Relaxed structures: amorphous Co49Fe24Zr15Si12

A learned potential made each cell by melting and quenching, and DFT then relaxed it at 0 K.

A cell of the glass, with its volume free (Co48Fe24Si12Zr15), relaxed in r2SCAN:
99
Lattice="10.8479 0 0 0 10.8479 0 0 0 10.8479" pbc="T T T"
Co 8.887 1.334 0.041
Co 5.075 3.216 0.149
Co 8.738 9.576 0.101
Zr 6.568 0.546 0.417
Si 10.73 0.116 0.506
Zr 7.44 3.784 0.587
Co 4.067 0.911 0.778
Co 4.816 9.165 0.826
Zr 1.337 4.644 0.948
Si 5.207 6.111 0.956
Zr 2.625 7.517 1.133
Fe 1.792 1.405 1.292
Fe 9.562 5.374 1.418
Co 7.012 8.746 1.544
Zr 10.221 2.553 1.806
Si 3.575 3.206 1.866
Fe 9.342 7.88 1.857
Co 0.676 9.354 1.862
Si 3.025 10.01 2.169
Co 7.22 6.356 2.28
Co 7.838 1.966 2.502
Fe 5.56 2.064 2.54
Co 3.349 5.382 2.57
Co 0.509 6.748 2.646
Zr 9.005 10.514 2.613
Co 5.295 10.489 2.86
Fe 5.63 4.613 2.955
Co 3.327 1.236 3.153
Co 1.67 3.063 3.163
Co 8.255 4.195 3.178
Fe 0.965 0.463 3.251
Zr 4.984 7.745 3.328
Si 10.672 4.595 3.619
Co 9.094 6.427 3.691
Co 1.667 8.86 3.855
Co 7.554 8.328 3.98
Co 7.001 0.486 4.081
Si 2.4 6.795 4.112
Fe 10.135 8.545 4.202
Co 4.119 3.383 4.362
Co 6.877 5.801 4.542
Fe 6.799 2.931 4.662
Co 1.914 4.681 4.733
Fe 3.363 10.185 4.707
Zr 9.635 2.066 4.776
Fe 4.907 1.166 4.922
Co 4.26 5.782 5.1
Fe 0.111 6.54 5.232
Co 8.516 10.067 5.316
Si 0.24 10.524 5.293
Co 8.872 4.775 5.425
Fe 5.758 9.654 5.399
Zr 2.075 1.869 5.54
Si 3.801 8.01 5.876
Co 6.035 7.328 6.041
Fe 8.481 7.097 6.102
Fe 1.412 8.521 6.137
Fe 0.179 4.29 6.269
Fe 3.228 4.213 6.597
Co 2.171 6.334 6.657
Co 8.507 3.001 6.818
Zr 6.142 4.512 6.803
Co 10.071 9.015 6.804
Zr 6.828 0.97 6.931
Co 4.598 2.325 6.875
Co 9.531 0.539 6.967
Co 7.587 9.09 7.206
Co 3.919 10.832 7.225
Co 0.163 2.229 7.529
Fe 1.361 10.735 7.484
Co 10.762 6.573 7.612
Si 5.328 8.777 7.745
Fe 4.153 6.195 7.976
Co 3.025 8.648 7.987
Co 2.511 1.838 8.2
Co 6.745 6.887 8.214
Zr 8.826 4.991 8.354
Si 0.729 8.55 8.519
Co 4.239 3.778 8.71
Zr 1.445 4.422 8.662
Fe 9.084 8.105 8.744
Si 9.016 2.08 8.822
Co 6.739 2.756 8.988
Co 7.951 10.707 8.977
Fe 10.265 10.549 9.057
Si 4.754 1.573 9.227
Fe 2.105 6.886 9.444
Fe 4.739 10.128 9.499
Co 5.913 5.19 9.599
Co 6.727 8.939 9.698
Co 0.579 1.897 9.915
Co 4.573 7.617 9.863
Fe 10.561 6.318 10.056
Zr 2.254 10.298 10.126
Fe 2.811 2.645 10.375
Co 9.981 3.844 10.392
Co 3.506 5.246 10.462
Zr 7.745 6.846 10.696
Co 0.036 8.468 10.723

A cell of the glass, with its volume free (Co50Fe24Si12Zr15), relaxed in r2SCAN:
101
Lattice="10.9085 0 0 0 10.9085 0 0 0 10.9085" pbc="T T T"
Co 4.121 4.552 0.001
Si 5.949 5.999 0.092
Co 3.631 6.999 0.253
Fe 10.561 8.954 0.508
Co 8.238 10.536 0.787
Fe 0.045 4.104 0.86
Co 0.898 6.649 0.976
Co 2.228 8.784 1.144
Co 5.916 0.444 1.436
Co 1.817 1.895 1.393
Co 2.322 4.899 1.434
Co 9.606 6.412 1.405
Zr 6.156 3.592 1.541
Fe 10.328 1.801 1.748
Zr 5.428 8.394 1.725
Si 1.079 10.651 1.7
Fe 3.583 0.1 1.764
Co 7.243 6.091 2.031
Si 7.938 1.678 2.248
Co 3.679 3.123 2.221
Co 4.597 5.717 2.205
Co 8.475 8.333 2.17
Fe 9.028 4.028 2.294
Co 9.706 10.649 2.492
Si 2.6 7.079 2.647
Co 0.554 5.883 3.251
Co 5.69 1.611 3.417
Zr 1.141 3.377 3.372
Zr 10.864 8.527 3.383
Fe 2.667 9.389 3.41
Co 0.67 0.653 3.716
Fe 8.847 6.333 3.655
Co 4.918 10.065 3.713
Zr 7.516 10.339 3.711
Co 6.707 7.81 3.891
Co 9.432 2.006 4.03
Co 3.093 5.252 3.998
Co 7.469 3.793 4.08
Zr 3.155 1.163 4.292
Fe 4.705 3.561 4.321
Fe 5.991 5.63 4.289
Fe 4.348 7.545 4.412
Co 9.924 4.328 4.595
Co 1.871 7.566 5.05
Co 7.287 1.73 5.156
Fe 9.734 10.838 5.342
Co 10.398 6.593 5.396
Si 1.286 10.218 5.45
Co 1.229 4.999 5.513
Fe 8.443 8.211 5.519
Fe 5.948 9.176 5.7
Fe 3.572 9.497 5.75
Co 5.256 0.772 5.834
Si 8.216 5.489 5.928
Zr 0.436 2.157 6.089
Fe 3.083 3.211 6.206
Co 8.706 3.113 6.292
Co 10.723 8.688 6.288
Co 6.384 6.796 6.422
Zr 3.505 5.941 6.585
Si 7.385 10.796 6.563
Zr 6.016 3.943 6.724
Co 2.746 0.514 6.902
Co 10.212 4.8 7.019
Co 4.662 8.062 7.27
Fe 0.861 6.729 7.425
Co 2.021 8.899 7.448
Co 9.104 1.212 7.58
Co 9.119 7.104 7.582
Fe 9.124 9.676 7.605
Co 0.339 10.877 7.59
Fe 1.43 4.323 7.804
Co 6.838 1.796 7.876
Co 4.473 1.957 7.931
Co 7.042 8.692 7.877
Zr 4.85 10.4 8.249
Fe 2.037 2.055 8.438
Co 8.341 4.031 8.409
Co 10.576 2.808 8.534
Si 3.714 3.951 8.607
Fe 7.236 6.03 8.683
Si 10.709 8.631 8.774
Co 4.817 5.939 8.876
Si 3.362 8.06 9.098
Si 7.832 10.839 9.136
Fe 2.411 5.779 9.48
Fe 6.12 3.797 9.582
Zr 10.373 5.662 9.605
Fe 5.614 7.94 9.65
Zr 1.834 10.409 9.8
Co 10.05 10.802 9.792
Co 1.362 7.763 9.976
Fe 6.265 1.396 10.127
Co 1.769 3.703 10.209
Zr 8.243 8.084 10.322
Si 0.445 1.823 10.475
Zr 8.623 2.436 10.474
Co 6.331 9.94 10.492
Zr 3.892 1.94 10.613
Co 4.097 9.708 10.79
Co 8.134 5.034 10.885

A cell of the glass, with its volume free (Co48Fe24Si12Zr15), relaxed in r2SCAN:
99
Lattice="10.8465 0 0 0 10.8465 0 0 0 10.8465" pbc="T T T"
Co 0.468 9.334 0.063
Co 8.235 3.594 0.235
Si 3.943 4.336 0.212
Co 6.026 5.493 0.153
Co 1.513 4.333 0.465
Fe 6.866 1.399 0.55
Si 10.109 5.368 0.563
Zr 3.652 1.686 0.972
Si 4.698 7.981 0.987
Fe 5.405 10.297 0.99
Fe 2.901 9.533 1.141
Zr 1.356 7.055 1.336
Zr 9.211 8.31 1.286
Co 10.47 2.693 1.356
Co 7.91 5.89 1.457
Fe 1.054 0.264 1.588
Co 7.497 10.332 1.877
Zr 6.275 3.615 2.139
Fe 6.657 7.819 2.248
Co 8.426 1.838 2.276
Co 5.241 5.953 2.407
Fe 3.042 4.76 2.453
Fe 0.545 4.523 2.631
Co 1.674 2.365 2.742
Si 9.025 4.077 2.666
Co 5.657 1.148 2.778
Co 9.971 6.356 2.825
Co 3.484 7.328 2.838
Si 9.66 10.73 2.849
Co 3.173 0.506 3.267
Co 10.739 8.683 3.415
Co 2.205 9.094 3.411
Zr 5.027 9.6 3.629
Fe 3.904 2.791 3.74
Co 8.005 8.888 3.889
Fe 1.279 6.68 4.04
Co 0.92 0.054 4.091
Fe 7.579 0.62 4.082
Zr 7.749 6.02 4.133
Zr 10.329 2.188 4.521
Co 5.509 4.67 4.49
Co 5.617 7.37 4.461
Co 8.066 3.443 4.646
Fe 1.758 4.017 4.629
Fe 3.595 5.724 4.584
Si 6.06 2.481 4.731
Co 10.289 4.891 4.97
Co 2.329 1.751 5.238
Co 9.942 7.235 5.229
Co 3.245 7.862 5.422
Si 2.868 10.298 5.455
Fe 4.951 0.732 5.622
Co 1.026 8.695 5.652
Zr 9.685 10.071 5.652
Si 6.896 10.024 5.799
Co 7.556 7.896 6.125
Co 1.768 5.808 6.185
Fe 7.616 1.496 6.448
Co 6.586 3.928 6.496
Zr 3.698 3.518 6.595
Fe 4.808 9.17 6.61
Fe 8.256 5.651 6.732
Zr 5.521 6.286 6.717
Co 1.121 0.444 6.762
Co 0.699 3.433 6.752
Co 9.075 3.437 6.856
Fe 10.509 5.582 7.36
Si 9.934 1.314 7.545
Fe 9.505 7.887 7.465
Si 1.131 7.499 7.618
Co 2.518 9.371 7.556
Fe 3.616 0.703 7.66
Co 5.602 2.33 7.834
Co 6.128 10.842 7.82
Co 3.464 7.108 8.016
Co 8.455 10.339 7.962
Si 1.639 2.14 8.34
Co 6.895 8.485 8.28
Co 0.152 9.623 8.37
Fe 7.397 3.988 8.63
Co 4.795 4.822 8.798
Zr 2.058 5.053 8.842
Co 7.764 1.685 8.973
Zr 10.184 3.505 9.335
Co 3.575 2.663 9.352
Si 5.414 6.93 9.363
Zr 4.45 9.429 9.432
Zr 8.21 6.32 9.508
Co 9.082 8.807 9.625
Fe 1.913 0.042 9.674
Co 5.228 0.981 9.743
Fe 10.783 7.025 9.658
Fe 2.063 8.2 9.695
Co 7.201 10.314 9.995
Fe 5.874 3.211 10.218
Zr 9.651 0.545 10.61
Co 1.283 2.08 10.666
Co 3.477 6.514 10.68
Co 6.799 8.225 10.82

A cell of the glass, with its volume free (Co50Fe24Si12Zr15), relaxed in r2SCAN:
101
Lattice="10.9333 0 0 0 10.9333 0 0 0 10.9333" pbc="T T T"
Co 4.282 2.869 0.053
Fe 6.203 6.332 0.19
Co 9.038 9.13 0.342
Co 2.304 4.406 0.407
Fe 6.656 8.763 0.458
Co 0.424 9.341 0.806
Zr 8.539 4.559 0.897
Co 4.45 7.815 0.917
Co 3.677 0.812 1.03
Fe 7.723 0.094 1.057
Si 0.248 5.18 1.089
Co 8.18 7.075 1.103
Co 0.407 2.927 1.521
Co 9.117 2.044 1.572
Zr 2.058 7.078 1.658
Si 10.289 7.457 1.827
Fe 1.206 0.719 1.892
Co 2.653 9.65 1.869
Zr 6.005 2.288 2.134
Fe 2.943 2.763 2.057
Zr 4.494 5.118 2.067
Co 9.849 10.734 2.088
Zr 5.351 10.094 2.401
Co 6.358 7.192 2.647
Co 1.73 4.642 2.847
Fe 7.12 5.001 3.054
Zr 8.252 8.968 3.096
Fe 0.352 9.192 3.184
Fe 10.274 4.3 3.307
Fe 4.219 7.772 3.318
Co 7.902 0.674 3.55
Co 3.653 1.056 3.514
Co 9.033 6.352 3.465
Co 10.331 1.612 3.606
Si 8.301 2.938 3.611
Fe 0.426 6.639 3.895
Si 1.475 2.495 4.015
Co 1.675 10.886 4.124
Co 2.207 8.366 4.242
Si 3.018 6.006 4.284
Fe 3.815 3.505 4.377
Fe 5.753 0.472 4.695
Co 9.91 10.545 4.684
Co 6.208 2.814 4.827
Fe 5.889 8.545 4.81
Si 3.825 9.857 4.799
Co 1.186 4.728 5.118
Co 8.314 4.576 5.197
Zr 5.681 5.621 5.333
Fe 7.856 7.212 5.272
Co 10.35 3.245 5.353
Co 10.027 8.255 5.357
Co 8.612 1.742 5.806
Co 0.449 1.032 5.893
Co 0.934 9.558 5.916
Co 10.098 5.962 5.969
Co 1.619 6.972 6.01
Co 4.044 7.568 5.953
Zr 7.695 10.022 6.023
Zr 3.108 1.224 6.168
Co 3.219 4.901 6.393
Si 4.877 3.338 6.772
Fe 1.188 3.21 6.905
Co 5.078 9.844 6.878
Fe 6.094 1.192 7.022
Co 7.105 3.526 6.992
Co 2.833 9.12 7.151
Co 9.456 3.914 7.339
Fe 7.833 5.776 7.3
Co 6.422 7.773 7.267
Co 9.816 10.38 7.395
Fe 8.932 8.022 7.479
Co 0.885 5.363 7.587
Si 10.347 1.704 7.743
Co 0.483 7.875 7.778
Fe 3.18 6.634 7.994
Fe 1.128 10.405 8.186
Co 8.186 1.743 8.278
Fe 5.669 5.452 8.54
Co 1.553 1.645 8.619
Co 9.764 6.044 8.67
Zr 3.114 3.794 8.841
Zr 3.972 0.444 8.935
Co 5.813 2.53 8.942
Zr 7.293 10.292 9.149
Si 7.877 4.127 9.152
Fe 5.142 8.032 9.266
Si 10.193 9.044 9.345
Fe 7.785 7.268 9.533
Zr 10.739 3.681 9.662
Si 1.469 5.911 9.784
Zr 2.299 8.514 9.817
Zr 10.245 0.667 10.407
Fe 3.868 6.029 10.355
Co 7.791 2.115 10.53
Co 10.552 7.036 10.585
Co 1.946 10.814 10.615
Co 6.088 4.124 10.714
Si 1.9 2.16 10.81
Co 4.45 9.847 10.821
Co 5.816 0.9 10.878
